Relaxed surfaces of CuTaO3 (Pnma)

Miller indices refer to the conventional cell with roughly a = 5.6 Å, b = 7.7 Å, c = 5.3 Å. A slab's termination, or an adsorbate's site, needn't be the most stable one. Unless it was free, the lattice is the bulk crystal's, which may come from another functional.

A (120) slab (16 Cu, 48 O and 16 Ta atoms), relaxed in r2SCAN:
80
Lattice="5.1987 0 0 0 13.5969 0 0 0 27.987" pbc="T T F"
O 2.394 13.261 7.193
O 1.926 6.167 7.455
Cu 1.392 11.806 7.645
Cu 0.629 4.957 7.818
Cu 2.683 3.403 8.318
O 4.524 3.798 8.412
O 0.547 10.405 8.358
O 4.157 8.097 8.647
Ta 2.423 0.444 8.829
O 1.42 2.063 8.804
Ta 2.68 6.982 8.922
O 4.193 0.935 9.309
Ta 5.141 9.438 9.743
O 1.456 8.066 9.808
Ta 5.011 2.798 9.975
Cu 0.115 13.127 10.02
O 3.081 5.642 10.12
O 3.627 10.51 10.243
O 1.992 12.789 10.187
O 0.927 4.072 10.751
O 3.485 3.138 11.067
O 1.053 10.381 11.202
O 0.543 1.482 11.512
O 4.486 8.116 11.525
Cu 2.536 8.027 11.63
Ta 2.661 11.44 11.661
Ta 2.446 4.773 11.824
O 4.198 12.764 11.827
Cu 2.385 1.647 12.029
O 1.488 6.399 12.271
O 4.096 5.443 12.677
Cu 5.022 10.196 12.736
O 1.577 12.67 12.855
Ta 0.064 0.335 13.025
Ta 5.005 7.16 13.073
O 3.125 10.299 13.142
O 2.005 3.707 13.387
O 3.675 1.472 13.5
Cu 0.101 4.052 13.455
O 0.962 8.678 13.712
O 3.561 7.744 14.275
O 1.076 1.353 14.487
Cu 2.7 12.369 14.532
O 4.604 12.714 14.6
O 0.526 6.123 14.845
Ta 2.405 9.261 14.914
Ta 2.664 2.49 14.962
O 4.177 3.751 15.132
Cu 2.422 6.226 15.251
O 1.496 10.978 15.31
O 4.087 10.023 15.716
Cu 4.985 1.177 15.958
O 1.598 3.657 16.16
Ta 5.046 11.649 16.163
Ta 0.062 4.981 16.326
Cu 5.135 8.395 16.357
O 3.143 1.343 16.475
O 1.887 8.305 16.462
O 3.653 6.04 16.785
O 0.886 13.284 16.92
O 3.527 12.35 17.236
O 1.028 5.911 17.744
O 4.592 3.633 17.8
O 0.481 10.78 17.867
Ta 2.412 0.027 18.012
Cu 2.714 3.295 17.967
Ta 2.541 6.984 18.244
O 4.056 8.355 18.179
O 1.594 1.89 18.678
Ta 0.08 9.439 19.065
O 4.019 0.762 19.183
Ta 5.022 2.38 19.158
O 1.558 8.324 19.34
O 3.147 6.017 19.629
O 1.925 12.623 19.575
Cu 0.084 13.019 19.669
Cu 3.228 11.464 20.169
Cu 3.991 4.615 20.342
O 4.525 10.254 20.532
O 4.994 3.16 20.794

A (110) slab (12 Cu, 36 O and 12 Ta atoms), relaxed in r2SCAN:
60
Lattice="5.1987 0 0 0 9.5228 0 0 0 28.68" pbc="T T F"
Cu 2.088 2.053 7.441
O 2.236 7.123 7.435
O 2.901 0.44 7.46
Cu 1.646 5.407 7.515
O 1.076 3.614 7.56
Ta 2.755 8.5 8.546
Ta 0.083 3.37 9.162
O 3.748 4.41 9.342
O 4.864 1.636 9.643
O 4.348 8.395 9.629
Cu 0.313 6.865 9.757
O 1.617 9.305 9.806
O 2.171 6.621 10.061
O 1.197 3.949 10.51
Ta 0.127 0.157 10.952
Ta 2.817 5.171 10.991
O 4.437 5.954 11.607
O 3.678 0.491 12.023
O 1.112 1.455 12.05
O 3.322 3.347 12.021
Cu 0.048 3.145 12.074
O 0.629 8.216 12.173
Cu 2.586 8.349 12.336
O 1.79 5.641 12.621
Ta 2.768 1.862 13.129
Ta 0.178 6.578 13.274
O 3.732 7.572 13.835
Cu 2.865 4.733 14.079
O 1.621 3.149 14.236
O 4.791 4.973 14.263
O 2.192 0.34 14.417
O 4.221 2.165 14.444
Cu 0.266 0.58 14.601
O 1.133 7.265 14.845
Ta 2.778 8.259 15.406
Ta 0.168 3.452 15.551
O 4.389 9.196 16.059
Cu 5.185 6.487 16.344
O 3.229 6.621 16.507
Cu 2.647 2.168 16.606
O 3.712 3.859 16.63
O 0.723 1.967 16.659
O 1.079 4.823 16.657
O 1.837 8.882 17.073
Ta 0.218 0.143 17.689
Ta 2.727 5.156 17.728
O 3.796 1.365 18.17
O 4.77 8.215 18.619
O 4.216 5.532 18.874
Cu 2.912 7.972 18.923
O 2.265 3.678 19.037
O 1.749 6.442 19.051
O 1.149 0.904 19.338
Ta 2.683 1.943 19.518
Ta 0.156 6.337 20.134
O 3.676 1.7 21.12
Cu 4.688 3.26 21.239
O 0.301 4.874 21.219
O 4.835 7.714 21.245
Cu 4.245 9.429 21.165

A (010) slab (8 Cu, 24 O and 8 Ta atoms), relaxed in r2SCAN:
40
Lattice="5.1987 0 0 0 5.6033 0 0 0 30.2997" pbc="T T F"
O 0.731 5.556 7.325
Cu 2.443 0.532 7.632
O 3.741 1.299 8.721
O 3.966 4.063 8.816
Ta 0.036 5.515 8.993
Ta 2.731 2.786 9.629
O 1.164 1.563 9.723
O 1.45 4.287 9.734
Cu 5.143 2.324 11.055
O 4.529 5.543 11.194
Cu 2.602 5.238 11.263
O 3.278 2.692 11.401
O 1.479 4.431 12.729
O 1.016 1.628 12.751
Ta 5.056 0.003 13.015
Ta 2.449 2.82 13.406
O 3.608 1.195 13.659
O 4.065 3.998 13.659
Cu 0.091 3.236 15.022
O 0.614 0.109 15.052
O 1.985 2.91 15.248
Cu 2.508 0.435 15.277
O 3.733 1.196 16.641
O 4.191 3.997 16.641
Ta 0.15 0.019 16.894
Ta 2.743 2.805 17.285
O 1.583 4.429 17.549
O 1.121 1.63 17.571
O 4.52 5.494 18.899
Cu 5.196 2.436 19.037
O 3.27 2.741 19.105
Cu 2.655 5.125 19.245
O 1.149 1.485 20.566
O 1.435 4.364 20.577
Ta 5.067 5.587 20.671
Ta 2.563 2.714 21.306
O 3.832 1.261 21.484
O 4.057 4.1 21.579
Cu 0.156 3.334 22.668
O 1.869 2.755 22.975

A (021) slab (16 Cu, 48 O and 16 Ta atoms), relaxed in r2SCAN:
80
Lattice="5.6033 0 0 0 12.9381 0 0 0 28.2819" pbc="T T F"
O 3.276 1.127 7.52
O 3.004 11.182 7.55
Cu 2.962 9.387 7.641
O 2.892 7.589 7.84
Cu 3.508 2.893 8.208
Ta 2.8 12.662 8.576
O 0.809 5.659 8.91
Cu 0.358 1.063 9.048
O 0.03 2.836 8.988
O 3.751 4.823 8.955
Ta 2.55 6.308 9.059
O 0.939 12.247 9.251
O 2.641 1.447 10.022
Ta 5.454 4.293 10.046
O 4.037 12.113 9.986
O 1.582 9.929 10.519
Ta 0 11.039 10.541
Cu 5.101 7.751 10.574
O 2.644 7.261 10.713
O 4.406 9.504 10.66
O 1.511 3.901 11.081
O 4.259 3.516 11.405
O 5.359 6.083 11.406
Ta 2.621 2.309 11.607
Cu 2.282 5.605 11.694
Cu 3.174 12.007 11.799
Ta 2.692 9.051 11.887
O 1.003 1.387 12.171
O 0.104 11.72 12.268
O 3.796 0.892 12.454
O 1.116 8.338 12.743
O 3.933 8.014 13.052
O 2.836 10.587 13.06
Ta 5.479 6.715 13.232
Cu 4.971 3.439 13.259
Cu 0.34 10.109 13.368
Ta 5.436 0.613 13.454
O 1.552 5.776 13.595
O 2.556 3.09 13.66
O 4.317 5.333 13.878
O 1.515 12.794 14.404
O 5.358 2.1 14.622
O 4.353 12.351 14.687
Ta 2.634 4.576 14.828
Cu 3.141 8.018 14.914
Cu 2.169 1.75 15.023
Ta 2.677 11.412 15.05
O 0.035 7.54 15.222
O 1.132 10.113 15.23
O 3.917 9.789 15.539
O 0.995 4.297 15.828
O 2.906 6.408 16.014
O 3.804 3.802 16.111
Ta 5.494 9.077 16.395
Cu 0.372 6.12 16.483
Cu 5.084 12.523 16.588
Ta 5.423 2.88 16.675
O 1.457 1.673 16.877
O 2.558 12.044 16.876
O 4.313 1.289 17.201
O 1.605 8.623 17.621
O 5.446 10.866 17.569
Ta 2.801 7.088 17.74
Cu 2.299 10.376 17.708
O 4.384 8.199 17.763
Ta 2.652 0.896 18.236
O 5.443 3.742 18.26
O 1.235 6.015 18.296
O 3.74 5.88 19.031
Cu 3.16 4.126 19.233
Ta 5.352 11.819 19.223
O 0.949 0.366 19.327
O 2.832 2.353 19.294
O 3.611 12.468 19.372
Ta 5.601 5.465 19.705
Cu 0.706 2.296 20.074
O 0.09 10.538 20.442
Cu 0.161 8.74 20.64
O 0.203 6.946 20.732
O 0.475 4.062 20.762
